Relaxed structures from a DFT study of one CO2 molecule in organosilicate glass (SiCOH) with one methyl group to each Si (modelled as Si22C22O33H66)

They can include metastable forms, forms that only their symmetry keeps from distorting, and reference structures, such as a clean host or a free molecule. Many lattices were held, and may come from another functional. Learned potentials proposed many of the starting structures, and made any amorphous part.

A cell of the film with one added CO2 (23 C, 66 H, 35 O and 22 Si atoms), relaxed in r2SCAN+rVV10:
146
Lattice="11.7805 -0.0868 0.4694 -0.0951 12.0112 -0.5051 0.4679 -0.5009 11.1745" pbc="T T T"
O 1.116 5.623 0.176
O 10.944 7.293 0.253
O 0.979 10.8 0.301
C 10.625 0.324 0.597
H 11.077 1.32 0.585
H 7.949 9.535 0.581
Si 2.569 10.85 0.662
Si 2.62 5.724 0.814
H 2.886 1.266 0.891
H 10.091 3.682 0.938
H 5.597 8.916 0.961
C 8.8 9.031 1.048
H 7.336 11.801 1.085
O 7.203 2.737 1.192
O 2.889 7.283 1.159
H 9.285 5.221 1.255
H 10.301 0.118 1.623
C 3.237 0.527 1.618
H 4.33 0.549 1.58
H 8.406 8.182 1.616
C 9.577 4.268 1.71
H 9.255 9.734 1.75
H 5.749 7.387 1.834
C 5.359 8.41 1.903
O 2.842 9.818 1.887
H 0.907 1.695 2.128
H 2.697 3.606 2.094
Si 3.53 8.367 2.202
C 2.836 4.669 2.31
Si 8.124 3.349 2.397
H 6.504 10.937 2.4
H 6.126 0.578 2.468
H 10.324 4.481 2.48
C 6.975 -0.102 2.579
H 2.922 0.838 2.617
H 3.868 4.791 2.663
H 5.899 8.915 2.71
C 0.269 2.193 2.86
H 0.521 3.257 2.874
H 11.011 2.016 3.001
H 6.706 5.291 2.964
H 11.431 9.28 2.961
H 2.162 4.949 3.123
O 8.685 2.071 3.261
C 7.018 4.371 3.473
O 9.35 11.66 3.47
H 6.117 3.797 3.716
H 9.944 8.634 3.685
Si 8.158 0.624 3.777
C 3.14 7.9 3.949
C 10.834 9.236 3.879
H 2.064 7.766 4.1
H 3.483 11.234 4.137
H 3.635 6.96 4.217
O 11.667 5.931 4.301
H 7.496 4.651 4.416
H 4.764 0.522 4.466
Si 0.401 1.473 4.54
C 10.535 6.142 4.499
Si 10.406 10.922 4.47
H 11.435 8.738 4.647
O 9.4 6.349 4.684
H 3.491 8.665 4.651
H 7.617 8.803 4.942
O 11.869 -0.217 5.029
H 4.081 4.862 5.107
C 4.162 -0.03 5.193
O 7.409 0.818 5.211
O 1.88 1.678 5.17
H 6.836 10.367 5.252
H 1.47 9.881 5.406
H 4.752 11.461 5.365
H 1.066 4.557 5.52
C 7.272 9.484 5.731
H 5.579 5.536 5.773
O 11.063 2.118 5.928
C 4.628 5.063 6.034
O 9.735 10.888 5.962
Si 3.041 1.08 6.141
H 6.478 8.974 6.284
H 1.839 5.851 6.437
C 1.161 9.701 6.44
O 6.371 2.918 6.453
C 1.298 4.904 6.53
Si 7.293 1.605 6.611
H 4.044 5.774 6.623
O 3.803 2.377 6.748
H 7.533 6.728 6.662
H 1.319 8.642 6.663
Si 8.687 9.976 6.816
Si 4.941 3.509 6.968
H 1.967 4.166 6.982
H 11.866 9.809 6.976
O 8.737 2.039 7.149
H 8.311 5.241 7.211
Si 10.315 2.335 7.347
O 2.365 0.268 7.379
O 9.504 8.685 7.351
C 8.011 6.247 7.519
O 10.885 6.486 7.635
Si 2.074 10.822 7.577
O 6.581 0.62 7.691
O 10.439 3.916 7.696
H 5.307 7.858 7.811
O 3.543 10.203 7.932
Si 11.56 5.043 8.006
Si 9.485 7.223 8.06
O 8.185 10.837 8.111
H 7.267 6.148 8.313
H 10.876 0.245 8.499
O 5.008 3.829 8.559
H 1.494 7.69 8.562
C 10.996 1.313 8.704
C 5.428 8.224 8.834
H 12.059 1.507 8.874
H 7.779 3.796 8.931
H 2.811 6.542 8.889
Si 7.078 -0.161 9.029
H 6.501 8.294 9.043
O 1.266 11.079 8.962
Si 4.616 9.859 9.105
O 5.736 11.041 9.134
H 2.165 2.941 9.254
C 2.007 7.129 9.349
H 3.038 1.423 9.488
H 5.012 7.464 9.505
H 10.456 1.538 9.629
O 11.9 4.949 9.602
O 9.504 7.416 9.675
C 2.878 2.421 9.903
Si 4.446 3.381 10.021
C 8.049 3.74 9.987
H 2.465 7.847 10.033
O 7.62 0.891 10.127
H 9.14 3.691 10.05
Si 0.819 6.025 10.229
O 11.355 9.189 10.344
Si 0.403 10.624 10.259
H 7.733 4.681 10.457
O 3.881 9.839 10.544
Si 7.223 2.323 10.817
O 5.601 2.5 10.759
H 2.394 2.32 10.881
O 4.179 4.757 10.862
Si 10.418 7.979 10.903
H 10.207 -0.163 11.128

A cell of the film (22 C, 66 H, 33 O and 22 Si atoms), relaxed in r2SCAN+rVV10:
143
Lattice="11.7805 -0.0868 0.4694 -0.0951 12.0112 -0.5051 0.4679 -0.5009 11.1745" pbc="T T T"
O 1.073 5.554 0.018
O 0.847 10.75 0.283
C 10.458 0.21 0.539
H 10.904 1.209 0.544
Si 2.545 5.664 0.716
H 7.894 9.311 0.717
Si 2.43 10.807 0.668
H 5.478 8.915 0.927
H 2.809 1.228 0.972
H 10.223 3.585 1.133
O 2.8 7.219 1.086
C 8.78 8.786 1.089
H 7.26 11.697 1.082
O 7.205 2.716 1.208
H 9.307 5.092 1.229
H 10.105 -0.005 1.554
H 8.434 7.9 1.631
H 4.197 0.445 1.707
C 3.103 0.461 1.694
C 9.602 4.2 1.794
H 5.657 7.367 1.759
H 9.284 9.448 1.795
C 5.247 8.38 1.855
O 2.699 9.738 1.863
H 2.539 3.545 2.002
H 0.762 1.516 2.091
Si 3.419 8.298 2.148
C 2.698 4.605 2.218
H 6.074 0.572 2.404
Si 8.123 3.293 2.432
H 6.343 10.919 2.394
C 6.878 -0.152 2.559
H 10.24 4.537 2.618
H 3.721 4.702 2.603
H 2.756 0.755 2.687
H 5.777 8.874 2.676
C 0.142 2.048 2.813
H 0.421 3.105 2.801
H 6.752 5.275 2.948
H 10.882 1.889 2.961
H 2.01 4.899 3.017
H 11.262 9.048 3.091
O 8.613 1.985 3.295
O 9.24 11.529 3.44
C 7.058 4.375 3.495
Si 8.071 0.53 3.774
H 6.154 3.841 3.807
C 3.026 7.804 3.887
H 9.777 8.467 3.87
H 1.947 7.689 4.035
C 10.671 9.081 4.013
H 3.506 6.855 4.147
H 3.411 11.188 4.17
H 7.58 4.688 4.406
H 4.668 0.5 4.512
Si 0.263 1.36 4.506
Si 10.275 10.817 4.484
O 11.654 11.675 4.503
H 3.384 8.558 4.598
H 11.263 8.623 4.812
H 7.479 8.843 4.915
O 1.738 1.592 5.139
H 4.071 4.859 5.097
H 0.531 4.973 5.053
C 4.06 -0.057 5.231
O 7.337 0.705 5.219
H 6.633 10.337 5.343
H 1.364 9.873 5.369
H 4.643 11.455 5.426
C 7.131 9.454 5.757
O 10.917 2.004 5.883
C 1.025 5.001 6.032
H 5.439 5.573 5.972
H 1.68 5.876 6.046
O 9.589 10.885 5.97
Si 2.891 1.037 6.141
H 1.64 4.1 6.122
C 4.498 5.026 6.091
O 6.182 2.805 6.326
H 6.388 8.868 6.306
H 7.705 6.55 6.351
C 1.12 9.618 6.405
Si 7.176 1.559 6.575
H 1.392 8.572 6.569
O 3.605 2.365 6.743
H 3.805 5.655 6.654
Si 8.557 9.956 6.823
Si 4.81 3.429 6.947
H 11.815 9.613 6.993
O 8.59 2.098 7.1
Si 10.183 2.32 7.291
H 8.245 5.143 7.276
O 9.395 8.668 7.325
O 2.208 0.227 7.376
C 7.969 6.198 7.355
O 10.367 3.907 7.587
Si 1.967 10.77 7.564
O 6.497 0.61 7.706
O 10.808 6.498 7.66
Si 11.511 5.033 7.8
H 5.154 7.847 7.856
O 3.46 10.222 7.938
H 7.078 6.271 7.984
Si 9.377 7.195 8.011
O 8.065 10.797 8.133
H 10.712 0.249 8.493
O 4.993 3.68 8.54
H 1.46 7.715 8.492
C 10.837 1.32 8.68
H 11.903 1.509 8.843
H 2.835 6.647 8.85
C 5.352 8.252 8.852
O 1.122 10.978 8.932
Si 6.991 -0.164 9.05
H 7.734 3.787 8.954
H 6.437 8.347 8.975
Si 4.523 9.882 9.121
H 2.165 2.77 9.227
O 5.631 11.076 9.173
O 12.096 4.844 9.314
C 1.97 7.162 9.286
H 3.071 1.288 9.555
H 10.303 1.565 9.602
O 9.298 7.39 9.624
H 5.002 7.514 9.582
C 2.874 2.301 9.918
Si 4.421 3.296 10.016
C 8.015 3.736 10.008
Si 0.812 5.939 10.033
H 2.341 7.88 10.021
O 7.582 0.883 10.127
H 9.107 3.691 10.062
O 11.244 9.065 10.339
H 7.696 4.674 10.479
O 3.766 9.848 10.548
Si 12.044 10.437 10.703
Si 7.204 2.309 10.84
O 5.582 2.474 10.807
O 4.14 4.703 10.799
Si 10.306 7.828 10.833
H 2.371 2.232 10.888
H 10.062 -0.279 11.042
O 11.293 6.575 11.173

A cell of the film (22 C, 66 H, 33 O and 22 Si atoms), relaxed in r2SCAN+rVV10:
143
Lattice="11.7805 -0.0868 0.4694 -0.0951 12.0112 -0.5051 0.4679 -0.5009 11.1745" pbc="T T T"
O 1.051 5.56 0.011
O 0.822 10.761 0.28
C 10.429 0.214 0.534
H 10.873 1.214 0.54
Si 2.521 5.671 0.714
H 7.875 9.309 0.727
Si 2.406 10.815 0.662
H 5.45 8.94 0.902
H 2.789 1.236 0.963
H 10.2 3.59 1.133
O 2.774 7.227 1.084
C 8.764 8.786 1.093
H 7.236 11.69 1.085
O 7.185 2.716 1.205
H 9.282 5.095 1.229
H 10.076 -0.001 1.548
H 8.423 7.899 1.637
C 3.083 0.469 1.685
H 4.177 0.452 1.696
H 5.63 7.377 1.704
C 9.579 4.205 1.793
C 5.228 8.39 1.823
H 9.271 9.449 1.796
O 2.677 9.747 1.856
H 2.51 3.555 2.006
H 0.739 1.51 2.091
Si 3.402 8.309 2.137
C 2.668 4.616 2.219
H 6.055 0.581 2.397
Si 8.099 3.296 2.431
H 6.31 10.928 2.4
C 6.853 -0.148 2.559
H 10.217 4.543 2.617
H 3.688 4.715 2.61
H 5.77 8.867 2.645
H 2.738 0.765 2.678
C 0.115 2.047 2.808
H 0.395 3.104 2.791
H 6.729 5.28 2.941
H 10.857 1.887 2.953
H 1.975 4.912 3.013
H 11.242 9.056 3.093
O 8.589 1.989 3.294
O 9.216 11.532 3.439
C 7.03 4.378 3.489
Si 8.047 0.534 3.773
H 6.122 3.846 3.792
C 3.028 7.819 3.882
H 9.758 8.47 3.871
H 1.951 7.697 4.039
C 10.65 9.087 4.015
H 3.518 6.876 4.143
H 3.383 11.206 4.168
H 7.546 4.689 4.404
H 4.633 0.524 4.506
Si 0.232 1.367 4.504
Si 10.251 10.822 4.485
O 11.629 11.682 4.506
H 3.386 8.58 4.585
H 11.243 8.63 4.814
H 7.459 8.879 4.889
H 0.492 4.988 5.044
O 1.704 1.607 5.141
H 4.043 4.872 5.099
C 4.031 -0.036 5.228
O 7.312 0.709 5.218
H 1.34 9.881 5.364
H 6.59 10.346 5.359
H 4.619 11.479 5.419
C 7.104 9.462 5.748
O 10.881 2.011 5.876
C 0.992 5.011 6.02
H 5.413 5.582 5.974
H 1.65 5.885 6.032
O 9.562 10.889 5.969
Si 2.86 1.051 6.142
H 1.605 4.109 6.102
C 4.471 5.037 6.093
O 6.147 2.808 6.319
H 6.375 8.848 6.284
H 7.663 6.558 6.362
C 1.097 9.626 6.4
Si 7.145 1.566 6.571
H 1.372 8.58 6.564
O 3.57 2.38 6.746
H 3.78 5.667 6.658
Si 8.528 9.96 6.819
Si 4.781 3.438 6.946
H 11.792 9.617 6.988
O 8.556 2.112 7.098
Si 10.151 2.327 7.287
H 8.22 5.148 7.271
O 9.364 8.67 7.321
O 2.178 0.237 7.374
C 7.938 6.2 7.361
O 10.341 3.912 7.585
Si 1.94 10.779 7.56
O 6.468 0.616 7.703
O 10.779 6.504 7.663
Si 11.485 5.04 7.795
H 5.134 7.865 7.839
O 3.434 10.234 7.932
H 7.053 6.261 7.999
Si 9.347 7.2 8.012
O 8.034 10.8 8.129
H 10.671 0.254 8.488
O 4.972 3.688 8.539
H 1.433 7.728 8.492
C 10.806 1.324 8.672
H 11.875 1.505 8.828
H 2.808 6.655 8.833
C 5.329 8.264 8.839
O 1.094 10.984 8.928
Si 6.963 -0.157 9.046
H 7.714 3.799 8.957
H 6.413 8.359 8.966
Si 4.497 9.892 9.115
H 2.143 2.781 9.226
O 5.604 11.087 9.174
O 12.079 4.847 9.305
C 1.948 7.168 9.278
H 3.047 1.298 9.554
H 10.28 1.574 9.598
O 9.269 7.4 9.625
H 4.976 7.521 9.562
C 2.851 2.31 9.916
Si 4.399 3.303 10.015
C 7.994 3.744 10.01
Si 0.791 5.943 10.024
H 2.324 7.88 10.015
O 7.559 0.89 10.12
H 9.086 3.701 10.066
O 11.222 9.069 10.339
H 7.673 4.681 10.484
O 3.739 9.852 10.54
Si 12.018 10.443 10.7
Si 7.183 2.315 10.837
O 5.561 2.481 10.806
O 4.12 4.709 10.801
Si 10.283 7.832 10.831
H 2.348 2.241 10.887
H 10.033 -0.276 11.036
O 11.27 6.576 11.161

A cell of the film with one added CO2 (23 C, 66 H, 35 O and 22 Si atoms), relaxed in r2SCAN+rVV10:
146
Lattice="11.9226 0.101 -0.072 0.0994 11.7058 -0.0318 -0.0716 -0.0326 11.9666" pbc="T T T"
O 4.576 4.744 -0.034
O 2.2 3.63 0.095
O 6.147 0.217 0.341
O 0.76 1.417 0.276
Si 4.565 0.59 0.459
O 4.409 2.195 0.48
Si 3.69 3.63 0.752
Si 10.095 10.59 0.826
O 8.472 10.651 1.001
O 6.971 4.593 1.086
H 3.132 8.861 1.097
H 11.925 5.721 1.201
H 4.689 8.028 1.23
O 10.586 0.335 1.268
H 3.186 7.107 1.344
H 8.421 2.086 1.411
H 7.974 7.47 1.529
Si 7.312 11.65 1.535
Si 11.785 1.385 1.554
C 3.663 8.055 1.616
H 10.363 8.301 1.718
H 11.897 9.174 1.686
O 11.109 2.83 1.845
O 4.107 11.677 1.821
C 10.825 9.277 1.891
C 7.881 1.537 2.187
O 9.286 4.651 2.303
C 0.042 5.402 2.346
Si 7.753 5.171 2.38
H 7.067 2.179 2.54
C 7.683 7.008 2.475
C 3.652 3.985 2.558
H 1.071 5.129 2.592
Si 10.775 4.167 2.696
H 6.664 7.333 2.706
O 6.454 10.909 2.722
H 3.275 4.989 2.775
H 11.716 6.423 2.813
H 1.393 11.426 2.838
C 0.882 0.719 3.049
H 8.574 1.381 3.021
H 4.671 3.934 2.958
H 10.703 9.518 2.953
H 3.036 3.255 3.094
H 1.729 1.389 3.224
Si 4.905 11.205 3.178
H 8.336 7.393 3.266
Si 3.65 8.364 3.438
O 7.027 4.476 3.672
O 4.223 9.868 3.749
H 1.47 7.345 3.947
H 1.349 9.113 3.895
H 0.287 0.693 3.967
H 5.198 1.737 4.15
O 4.673 7.304 4.158
C 1.977 8.275 4.215
O 10.854 3.784 4.282
C 4.74 0.806 4.501
H 3.707 1.028 4.792
O 1.683 5.25 5.25
H 11.599 7.411 5.207
Si 7.184 4.775 5.268
H 2.049 8.308 5.309
H 5.277 0.486 5.4
H 9.833 7.26 5.403
C 1.765 4.11 5.481
O 6.697 6.296 5.548
O 8.765 4.715 5.625
Si 5.318 7.151 5.646
H 9.264 1.571 5.734
O 1.869 2.965 5.701
Si 10.144 3.869 5.746
H 6.279 9.394 5.674
C 10.776 7.462 5.924
H 5.182 3.528 5.976
H 0.24 11.162 6.002
H 6.643 2.54 6.153
H 1.993 11.096 6.197
C 6.238 3.551 6.262
H 10.736 8.48 6.324
C 9.848 2.186 6.427
C 5.705 8.795 6.389
O 4.244 6.284 6.518
H 10.787 1.663 6.63
H 4.793 9.35 6.636
O 11.115 4.72 6.741
C 1.062 11.419 6.678
H 1 0.803 6.806
H 6.299 3.829 7.32
Si 10.985 6.254 7.297
H 6.311 8.679 7.293
H 9.295 2.251 7.37
H 3.726 1.176 7.586
H 3.833 3.635 8.047
O 0.964 8.968 8.047
Si 3.928 6.111 8.102
H 2.215 4.349 8.159
H 8.296 11.301 8.238
H 4.829 11.56 8.178
O 9.689 6.317 8.287
O 0.406 6.415 8.256
Si 0.857 10.566 8.294
C 4.202 0.773 8.487
C 3.253 4.449 8.49
O 2.887 7.268 8.558
H 4.951 1.498 8.824
O 5.325 6.367 8.893
Si 1.333 7.61 8.86
O 11.33 11.008 8.885
O 9.936 8.79 9.122
O 7.597 7.615 9.271
O 2.034 10.976 9.338
C 8.535 11.3 9.307
Si 9.193 7.368 9.421
H 5.174 9.493 9.424
H 6.02 3.703 9.518
H 3.259 4.308 9.577
Si 10.062 10.329 9.645
H 8.556 0.636 9.66
H 11.15 2.867 9.717
Si 2.954 0.452 9.805
H 0.149 4.276 9.812
H 7.679 10.885 9.849
Si 6.147 7.305 9.934
H 7.699 3.911 10.041
O 2.115 1.816 10.091
C 5.286 8.876 10.321
C 11.722 3.545 10.36
C 6.685 3.678 10.386
C 1.139 7.816 10.68
H 4.285 8.695 10.722
H 6.687 2.659 10.791
H 0.145 8.163 10.97
H 1.862 8.564 11.025
H 11.043 3.944 11.121
C 9.619 6.715 11.091
H 5.846 9.46 11.06
O 3.779 11.658 11.146
Si 1.196 2.548 11.218
H 10.694 6.527 11.166
H 1.354 6.877 11.205
O 10.367 10.256 11.24
H 9.099 5.774 11.294
O 6.383 6.42 11.283
Si 6.11 4.865 11.674
H 9.34 7.424 11.875

A cell of the film with one added CO2 (23 C, 66 H, 35 O and 22 Si atoms), relaxed in r2SCAN+rVV10:
146
Lattice="11.9226 0.101 -0.072 0.0994 11.7058 -0.0318 -0.0716 -0.0326 11.9666" pbc="T T T"
O 4.649 4.708 0.002
O 0.776 1.425 0.245
O 2.256 3.625 0.158
O 6.178 0.167 0.338
Si 4.596 0.555 0.417
O 4.453 2.158 0.497
Si 3.757 3.602 0.791
Si 10.099 10.556 0.784
O 7.081 4.616 1.059
H 2.974 8.698 1.092
O 8.486 10.594 1.057
O 10.585 0.316 1.185
H 4.503 7.806 1.153
H 8.393 2.05 1.402
H 2.975 6.952 1.388
H 11.982 9.159 1.447
Si 11.795 1.341 1.513
H 8.081 7.481 1.539
C 3.506 7.886 1.601
H 10.471 8.265 1.638
Si 7.318 11.604 1.553
O 4.096 11.594 1.738
H 0.384 5.482 1.785
C 10.937 9.245 1.769
O 11.138 2.781 1.864
C 7.882 1.5 2.198
O 9.374 4.655 2.328
Si 7.839 5.177 2.376
C 7.768 7.015 2.476
H 7.071 2.136 2.568
C 3.737 3.951 2.596
H 6.744 7.339 2.683
O 6.429 10.886 2.739
H 1.428 11.343 2.73
Si 10.775 4.024 2.836
H 3.362 4.957 2.805
C 0.154 5.221 2.824
H 10.922 9.482 2.837
C 0.884 0.612 2.987
H 8.607 1.371 3.01
H 4.758 3.902 2.99
H 3.118 3.234 3.146
Si 4.845 11.131 3.123
H 1.705 1.301 3.21
H 1.079 4.883 3.301
H 11.743 6.231 3.263
H 8.405 7.402 3.28
Si 3.619 8.245 3.409
O 4.165 9.772 3.638
O 7.092 4.48 3.654
H 1.219 8.652 3.843
H 0.269 0.518 3.887
O 4.73 7.245 4.083
H 5.048 1.653 4.152
C 2.026 8.097 4.334
O 9.237 10.511 4.334
O 10.637 3.435 4.357
H 1.721 7.049 4.413
C 4.575 0.714 4.454
H 3.518 0.917 4.656
C 8.434 11.08 4.962
H 11.479 7.714 5.159
Si 7.182 4.751 5.259
H 5.041 0.39 5.389
H 9.737 7.421 5.386
H 2.129 8.487 5.354
O 6.7 6.274 5.548
Si 5.32 7.123 5.597
H 6.205 9.393 5.58
O 7.649 11.658 5.608
O 8.739 4.694 5.694
Si 10.125 3.863 5.843
H 5.128 3.557 5.902
C 10.678 7.652 5.899
H 6.546 2.495 6.023
H 0.144 11.407 6.025
H 1.901 11.276 6.149
C 6.185 3.516 6.186
C 5.675 8.783 6.318
H 10.578 8.636 6.368
H 9.175 1.679 6.463
O 11.189 4.892 6.523
O 4.215 6.28 6.451
H 4.754 9.314 6.584
C 1 11.603 6.679
H 0.972 0.98 6.861
C 9.872 2.391 6.915
H 10.799 1.862 7.147
Si 10.997 6.372 7.184
H 6.308 8.697 7.207
H 6.255 3.731 7.258
H 3.709 1.231 7.527
H 9.43 2.72 7.863
H 2.201 4.367 7.905
O 1.002 9.09 7.937
Si 3.892 6.138 8.039
H 3.821 3.683 8.137
O 0.428 6.543 8.121
H 4.781 11.579 8.087
O 9.735 6.324 8.222
H 8.236 11.347 8.185
Si 0.829 10.67 8.259
C 4.188 0.806 8.415
C 3.157 4.504 8.421
O 2.906 7.356 8.465
H 4.969 1.502 8.74
Si 1.352 7.723 8.747
O 5.291 6.344 8.844
O 11.291 11.032 8.857
O 9.887 8.813 9.028
O 7.588 7.555 9.175
Si 9.191 7.368 9.342
O 1.994 11.072 9.319
C 8.488 11.325 9.25
H 5.189 9.476 9.394
H 6.074 3.699 9.506
H 2.978 4.423 9.498
H 8.519 0.655 9.615
Si 10.007 10.342 9.583
Si 2.969 0.507 9.764
H 11.175 2.961 9.786
H 0.23 4.336 9.83
H 7.633 10.909 9.795
Si 6.148 7.267 9.871
H 7.753 3.866 10.045
O 2.173 1.883 10.101
C 5.312 8.848 10.282
C 6.731 3.649 10.379
C 11.79 3.627 10.401
C 1.135 7.93 10.564
H 4.317 8.672 10.7
H 6.708 2.627 10.772
H 0.135 8.273 10.84
H 1.849 8.682 10.917
C 9.613 6.758 11.029
H 5.891 9.418 11.017
H 1.345 6.993 11.094
O 3.837 11.672 11.066
Si 1.245 2.586 11.24
H 11.147 4.061 11.173
H 9.147 5.788 11.227
O 6.403 6.393 11.223
H 10.694 6.643 11.152
O 10.282 10.235 11.179
Si 6.171 4.845 11.666
H 9.254 7.458 11.789

A cell of the film with one added CO2 (23 C, 66 H, 35 O and 22 Si atoms), relaxed in r2SCAN+rVV10:
146
Lattice="11.9226 0.101 -0.072 0.0994 11.7058 -0.0318 -0.0716 -0.0326 11.9666" pbc="T T T"
O 4.75 4.658 0.049
O 2.303 3.731 0.14
H 9.314 7.362 0.057
O 0.734 1.625 0.364
O 6.157 0.197 0.583
Si 4.567 0.548 0.617
O 4.385 2.146 0.628
Si 9.943 10.89 0.606
H 0.215 9.758 0.746
Si 3.769 3.636 0.844
O 10.324 0.707 0.927
O 7.217 4.38 1.016
H 4.215 8.259 1.25
H 10.917 8.667 1.163
C 11.213 9.716 1.248
H 0.3 5.739 1.304
O 8.495 10.684 1.345
H 7.643 7.557 1.394
H 2.532 8.778 1.409
Si 11.523 1.665 1.458
H 2.94 7.061 1.531
O 10.897 3.151 1.663
H 8.285 2.097 1.823
C 3.278 8.07 1.787
Si 7.257 11.625 1.828
H 6.056 6.967 1.907
O 4.046 11.627 1.948
C 7.119 6.987 2.165
Si 7.725 5.257 2.292
H 11.452 9.915 2.298
O 9.343 5.175 2.358
C 0.189 5.554 2.378
C 7.762 1.499 2.574
C 3.713 4.03 2.639
Si 10.762 4.449 2.637
H 1.148 5.183 2.749
H 3.425 5.067 2.833
H 11.9 6.612 2.794
H 0.952 0.029 2.905
O 6.348 10.816 2.938
H 6.936 2.108 2.953
C 0.345 0.922 3.092
H 4.714 3.897 3.067
H 7.216 7.518 3.112
H 3.021 3.372 3.176
Si 4.782 11.148 3.334
H 8.453 1.31 3.403
H 0.998 1.676 3.547
O 9.33 8.648 3.52
O 7.122 4.521 3.624
Si 3.501 8.318 3.603
H 11.493 0.777 3.754
O 4.015 9.849 3.887
C 9.357 9.688 4.045
O 10.838 3.91 4.173
O 4.678 7.323 4.155
H 1.12 8.64 4.17
H 5.038 1.696 4.287
C 4.589 0.764 4.641
H 1.673 7.015 4.622
C 1.958 8.072 4.593
O 9.407 10.731 4.578
H 3.545 0.973 4.898
Si 7.253 4.812 5.222
H 11.25 7.472 5.21
O 6.748 6.332 5.496
H 5.11 0.466 5.557
O 8.815 4.767 5.649
Si 5.353 7.15 5.626
H 2.094 8.403 5.629
H 9.285 1.668 5.706
Si 10.218 3.949 5.675
H 6.274 9.418 5.701
H 5.235 3.575 5.918
H 9.597 7.423 5.851
H 6.689 2.561 6.038
C 10.651 7.55 6.121
H 0.371 11.264 6.114
C 6.296 3.572 6.187
C 9.983 2.243 6.322
H 10.926 1.691 6.355
C 5.726 8.782 6.406
H 2.117 11.194 6.379
O 4.294 6.25 6.48
H 10.796 8.549 6.544
O 11.219 4.787 6.648
H 4.811 9.313 6.693
C 1.165 11.494 6.833
H 1.086 0.873 7.014
H 9.583 2.28 7.341
H 6.378 3.812 7.253
Si 11.094 6.252 7.35
H 6.353 8.647 7.292
H 8.695 10.739 7.346
H 3.756 1.105 7.706
H 2.355 4.297 7.963
H 3.985 3.622 8.13
Si 4.029 6.08 8.074
O 1.094 8.994 8.108
O 0.602 6.422 8.15
H 4.783 11.422 8.265
Si 0.908 10.577 8.411
C 8.544 10.935 8.412
C 3.324 4.431 8.454
O 9.935 6.183 8.497
H 8.329 0.31 8.578
C 4.227 0.667 8.592
O 3.047 7.283 8.556
H 7.609 10.456 8.72
O 5.463 6.297 8.811
Si 1.483 7.598 8.845
H 5.033 1.337 8.908
O 11.35 10.956 8.952
O 7.76 7.504 9.258
O 10.102 8.681 9.291
Si 9.939 10.298 9.428
H 6.02 3.444 9.519
H 3.177 4.325 9.535
O 2.015 10.989 9.529
Si 9.34 7.261 9.556
H 5.283 9.343 9.593
H 11.327 2.988 9.658
H 0.414 4.338 9.697
Si 3.003 0.421 9.947
Si 6.313 7.138 9.909
H 7.721 3.528 10.009
O 2.232 1.82 10.239
C 6.699 3.375 10.374
C -0.011 3.573 10.354
C 5.458 8.675 10.442
C 1.255 7.702 10.667
H 6.636 2.364 10.793
H 0.248 8.026 10.938
H 4.481 8.452 10.881
H 11.221 4.164 10.976
O 9.658 10.658 10.984
H 1.459 6.739 11.149
H 1.964 8.434 11.069
O 6.596 6.147 11.161
H 6.051 9.224 11.183
Si 1.288 2.657 11.267
C 9.662 6.661 11.266
O 3.852 11.603 11.265
H 9.228 5.67 11.43
H 10.739 6.584 11.439
Si 6.268 4.633 11.646
